Relaxed surfaces of ScHf5N4 (C2/m)

Miller indices refer to the conventional cell with roughly a = 13.5 Å, b = 3.2 Å, c = 6.4 Å, beta = 104.3°. A slab's termination, or an adsorbate's site, needn't be the most stable one. Unless it was free, the lattice is the bulk crystal's, which may come from another functional.

A (11-2) slab (25 Hf, 20 N and 5 Sc atoms), relaxed in LDA:
50
Lattice="6.9318 0 0 2.978 8.5043 0 0 0 24.1335" pbc="T T F"
N 4.839 0.769 7.528
N 7.629 2.201 7.546
N 2.255 6.359 7.484
N 5.061 7.833 7.481
Hf 4.305 5.832 7.602
Hf 7.171 7.181 7.625
Sc 6.921 0.004 7.671
Hf 2.716 1.357 7.675
Hf 5.598 2.774 7.662
Hf 8.408 4.298 7.706
Hf 4.896 0.726 9.79
N 2.788 1.425 9.806
N 5.598 2.825 9.811
N 8.362 4.263 9.824
Hf 6.277 4.929 9.836
Hf 9.166 6.398 9.826
Hf 5.065 7.823 9.786
N 2.994 8.5 9.846
Sc 7.655 2.112 9.86
Hf 3.481 3.504 9.861
Hf 2.835 1.458 11.995
Hf 5.643 2.875 11.986
N 0.759 2.117 12.075
N 3.527 3.543 12.068
Sc 8.392 4.248 12.067
N 6.324 4.953 12.065
Hf 4.208 5.622 12.148
N 9.093 6.379 12.058
Hf 7.017 7.038 12.139
Hf 9.881 8.5 12.067
Hf 4.786 0.674 14.347
Hf 7.617 2.099 14.308
Hf 3.575 3.568 14.298
N 1.489 4.233 14.309
Hf 6.37 4.992 14.273
N 4.253 5.672 14.322
Sc 9.129 6.385 14.273
N 7.064 7.072 14.328
Hf 4.956 7.77 14.344
N 9.835 8.501 14.288
Hf 8.376 4.199 16.427
Hf 2.68 1.316 16.508
Hf 5.547 2.665 16.532
Hf 4.253 5.723 16.472
Hf 7.135 7.14 16.459
Sc 9.863 8.493 16.463
N 7.597 2.138 16.65
N 2.222 6.295 16.587
N 5.012 7.728 16.606
N 4.79 0.663 16.652

A (100) slab (10 Hf, 8 N and 2 Sc atoms), relaxed in LDA:
20
Lattice="3.181 0 0 0 6.3809 0 0 0 25.9745" pbc="T T F"
N 0 3.085 7.466
Hf 1.591 1.574 7.609
Hf 1.591 4.599 7.631
N 1.591 1.491 9.676
Sc 0 3.089 9.744
N 1.591 4.667 9.729
Hf 0 6.266 9.734
Hf 1.591 1.554 11.844
N 0 3.067 11.924
Hf 1.591 4.584 11.903
N 1.591 1.448 14.051
Hf 0 2.961 14.13
Hf 0 6.312 14.071
Sc 1.591 1.426 16.23
Hf 1.591 4.63 16.241
N 0 6.229 16.245
N 0 3.024 16.298
Hf 0 6.297 18.343
Hf 0 2.941 18.365
N 1.591 1.43 18.509
